Relaxed structures: LaZnSi

In LaZnSi, every La atom was replaced by Ca, Sr, Gd or Dy. Each began in the structure of LaZnSi, and the atoms and the lattice relaxed within its symmetry.

LaZnSi (P-6m2), relaxed in PBEsol (our DFT code):
{"group": "P-6m2", "cell": {"a": 4.178, "c": 4.32}, "sites": [["La", "1a", 0, 0, 0], ["Si", "1f", "2/3", "1/3", 0.5], ["Zn", "1d", "1/3", "2/3", 0.5]]}

LaZnSi (P-6m2), relaxed in WC (Quantum ESPRESSO):
{"group": "P-6m2", "cell": {"a": 4.18, "c": 4.325}, "sites": [["La", "1a", 0, 0, 0], ["Si", "1f", "2/3", "1/3", 0.5], ["Zn", "1d", "1/3", "2/3", 0.5]]}

LaZnSi (P-6m2), relaxed in SCAN+rVV10 (VASP):
{"group": "P-6m2", "cell": {"a": 4.186, "c": 4.393}, "sites": [["La", "1a", 0, 0, 0], ["Si", "1f", "2/3", "1/3", 0.5], ["Zn", "1d", "1/3", "2/3", 0.5]]}

LaZnSi (P-6m2), relaxed in HSE06 (our DFT code):
{"group": "P-6m2", "cell": {"a": 4.232, "c": 4.386}, "sites": [["La", "1a", 0, 0, 0], ["Si", "1f", "2/3", "1/3", 0.5], ["Zn", "1d", "1/3", "2/3", 0.5]]}

LaZnSi (P-6m2), relaxed in HISS (our DFT code):
{"group": "P-6m2", "cell": {"a": 4.22, "c": 4.396}, "sites": [["La", "1a", 0, 0, 0], ["Si", "1f", "2/3", "1/3", 0.5], ["Zn", "1d", "1/3", "2/3", 0.5]]}

LaZnSi (P-6m2), relaxed in LDA (CP2K):
{"group": "P-6m2", "cell": {"a": 4.149, "c": 4.309}, "sites": [["La", "1a", 0, 0, 0], ["Si", "1f", "2/3", "1/3", 0.5], ["Zn", "1d", "1/3", "2/3", 0.5]]}

CaZnSi (P-6m2), relaxed in PBEsol (our DFT code):
{"group": "P-6m2", "cell": {"a": 4.114, "c": 4.257}, "sites": [["Ca", "1a", 0, 0, 0], ["Si", "1f", "2/3", "1/3", 0.5], ["Zn", "1d", "1/3", "2/3", 0.5]]}

CaZnSi (P-6m2), relaxed in SCAN+rVV10 (VASP):
{"group": "P-6m2", "cell": {"a": 4.106, "c": 4.334}, "sites": [["Ca", "1a", 0, 0, 0], ["Si", "1f", "2/3", "1/3", 0.5], ["Zn", "1d", "1/3", "2/3", 0.5]]}

CaZnSi (P-6m2), relaxed in r2SCAN (our DFT code):
{"group": "P-6m2", "cell": {"a": 4.13, "c": 4.348}, "sites": [["Ca", "1a", 0, 0, 0], ["Si", "1f", "2/3", "1/3", 0.5], ["Zn", "1d", "1/3", "2/3", 0.5]]}

CaZnSi (P-6m2), relaxed in HSE06 (our DFT code):
{"group": "P-6m2", "cell": {"a": 4.166, "c": 4.36}, "sites": [["Ca", "1a", 0, 0, 0], ["Si", "1f", "2/3", "1/3", 0.5], ["Zn", "1d", "1/3", "2/3", 0.5]]}

CaZnSi (P-6m2), relaxed in HISS (our DFT code):
{"group": "P-6m2", "cell": {"a": 4.156, "c": 4.366}, "sites": [["Ca", "1a", 0, 0, 0], ["Si", "1f", "2/3", "1/3", 0.5], ["Zn", "1d", "1/3", "2/3", 0.5]]}

CaZnSi (P-6m2), relaxed in LDA (CP2K):
{"group": "P-6m2", "cell": {"a": 4.08, "c": 4.197}, "sites": [["Ca", "1a", 0, 0, 0], ["Si", "1f", "2/3", "1/3", 0.5], ["Zn", "1d", "1/3", "2/3", 0.5]]}

SrZnSi (P-6m2), relaxed in PBEsol (our DFT code):
{"group": "P-6m2", "cell": {"a": 4.193, "c": 4.581}, "sites": [["Si", "1f", "2/3", "1/3", 0.5], ["Sr", "1a", 0, 0, 0], ["Zn", "1d", "1/3", "2/3", 0.5]]}

SrZnSi (P-6m2), relaxed in WC (Quantum ESPRESSO):
{"group": "P-6m2", "cell": {"a": 4.193, "c": 4.581}, "sites": [["Si", "1f", "2/3", "1/3", 0.5], ["Sr", "1a", 0, 0, 0], ["Zn", "1d", "1/3", "2/3", 0.5]]}

SrZnSi (P-6m2), relaxed in SCAN+rVV10 (VASP):
{"group": "P-6m2", "cell": {"a": 4.202, "c": 4.632}, "sites": [["Si", "1f", "2/3", "1/3", 0.5], ["Sr", "1a", 0, 0, 0], ["Zn", "1d", "1/3", "2/3", 0.5]]}

SrZnSi (P-6m2), relaxed in HSE06 (our DFT code):
{"group": "P-6m2", "cell": {"a": 4.266, "c": 4.628}, "sites": [["Si", "1f", "2/3", "1/3", 0.5], ["Sr", "1a", 0, 0, 0], ["Zn", "1d", "1/3", "2/3", 0.5]]}

SrZnSi (P-6m2), relaxed in HISS (our DFT code):
{"group": "P-6m2", "cell": {"a": 4.253, "c": 4.622}, "sites": [["Si", "1f", "2/3", "1/3", 0.5], ["Sr", "1a", 0, 0, 0], ["Zn", "1d", "1/3", "2/3", 0.5]]}

GdZnSi (P-6m2), spin-polarized, relaxed in PBEsol (our DFT code):
{"group": "P-6m2", "cell": {"a": 4.086, "c": 4.023}, "sites": [["Gd", "1a", 0, 0, 0], ["Si", "1f", "2/3", "1/3", 0.5], ["Zn", "1d", "1/3", "2/3", 0.5]]}

GdZnSi (P-6m2), spin-polarized, relaxed in SCAN+rVV10 (VASP):
{"group": "P-6m2", "cell": {"a": 4.079, "c": 4.069}, "sites": [["Gd", "1a", 0, 0, 0], ["Si", "1f", "2/3", "1/3", 0.5], ["Zn", "1d", "1/3", "2/3", 0.5]]}

GdZnSi (P-6m2), spin-polarized, relaxed in r2SCAN (our DFT code):
{"group": "P-6m2", "cell": {"a": 4.106, "c": 4.115}, "sites": [["Gd", "1a", 0, 0, 0], ["Si", "1f", "2/3", "1/3", 0.5], ["Zn", "1d", "1/3", "2/3", 0.5]]}

GdZnSi (P-6m2), spin-polarized, relaxed in HSE06 (our DFT code):
{"group": "P-6m2", "cell": {"a": 4.128, "c": 4.122}, "sites": [["Gd", "1a", 0, 0, 0], ["Si", "1f", "2/3", "1/3", 0.5], ["Zn", "1d", "1/3", "2/3", 0.5]]}

GdZnSi (P-6m2), spin-polarized, relaxed in HISS (our DFT code):
{"group": "P-6m2", "cell": {"a": 4.114, "c": 4.123}, "sites": [["Gd", "1a", 0, 0, 0], ["Si", "1f", "2/3", "1/3", 0.5], ["Zn", "1d", "1/3", "2/3", 0.5]]}

DyZnSi (P-6m2), spin-polarized, relaxed in PBEsol (our DFT code):
{"group": "P-6m2", "cell": {"a": 4.079, "c": 3.999}, "sites": [["Dy", "1a", 0, 0, 0], ["Si", "1f", "2/3", "1/3", 0.5], ["Zn", "1d", "1/3", "2/3", 0.5]]}

DyZnSi (P-6m2), spin-polarized, relaxed in SCAN+rVV10 (VASP):
{"group": "P-6m2", "cell": {"a": 4.06, "c": 4.053}, "sites": [["Dy", "1a", 0, 0, 0], ["Si", "1f", "2/3", "1/3", 0.5], ["Zn", "1d", "1/3", "2/3", 0.5]]}

DyZnSi (P-6m2), spin-polarized, relaxed in r2SCAN (our DFT code):
{"group": "P-6m2", "cell": {"a": 4.088, "c": 4.098}, "sites": [["Dy", "1a", 0, 0, 0], ["Si", "1f", "2/3", "1/3", 0.5], ["Zn", "1d", "1/3", "2/3", 0.5]]}

DyZnSi (P-6m2), spin-polarized, relaxed in HSE06 (our DFT code):
{"group": "P-6m2", "cell": {"a": 4.107, "c": 4.056}, "sites": [["Dy", "1a", 0, 0, 0], ["Si", "1f", "2/3", "1/3", 0.5], ["Zn", "1d", "1/3", "2/3", 0.5]]}

DyZnSi (P-6m2), spin-polarized, relaxed in HISS (our DFT code):
{"group": "P-6m2", "cell": {"a": 4.092, "c": 4.058}, "sites": [["Dy", "1a", 0, 0, 0], ["Si", "1f", "2/3", "1/3", 0.5], ["Zn", "1d", "1/3", "2/3", 0.5]]}

SrZnSi (P-6m2), held on the lattice of LaZnSi, relaxed in PBEsol (our DFT code):
{"group": "P-6m2", "cell": {"a": 4.178, "c": 4.32}, "sites": [["Si", "1f", "2/3", "1/3", 0.5], ["Sr", "1a", 0, 0, 0], ["Zn", "1d", "1/3", "2/3", 0.5]]}

SrZnSi (P-6m2), held on the lattice of LaZnSi, relaxed in SCAN+rVV10 (VASP):
{"group": "P-6m2", "cell": {"a": 4.186, "c": 4.393}, "sites": [["Si", "1f", "2/3", "1/3", 0.5], ["Sr", "1a", 0, 0, 0], ["Zn", "1d", "1/3", "2/3", 0.5]]}

SrZnSi (P-6m2), held on the lattice of LaZnSi, relaxed in r2SCAN (our DFT code):
{"group": "P-6m2", "cell": {"a": 4.209, "c": 4.423}, "sites": [["Si", "1f", "2/3", "1/3", 0.5], ["Sr", "1a", 0, 0, 0], ["Zn", "1d", "1/3", "2/3", 0.5]]}

SrZnSi (P-6m2), held on the lattice of LaZnSi, relaxed in HSE06 (our DFT code):
{"group": "P-6m2", "cell": {"a": 4.232, "c": 4.386}, "sites": [["Si", "1f", "2/3", "1/3", 0.5], ["Sr", "1a", 0, 0, 0], ["Zn", "1d", "1/3", "2/3", 0.5]]}

SrZnSi (P-6m2), held on the lattice of LaZnSi, relaxed in HISS (our DFT code):
{"group": "P-6m2", "cell": {"a": 4.22, "c": 4.396}, "sites": [["Si", "1f", "2/3", "1/3", 0.5], ["Sr", "1a", 0, 0, 0], ["Zn", "1d", "1/3", "2/3", 0.5]]}
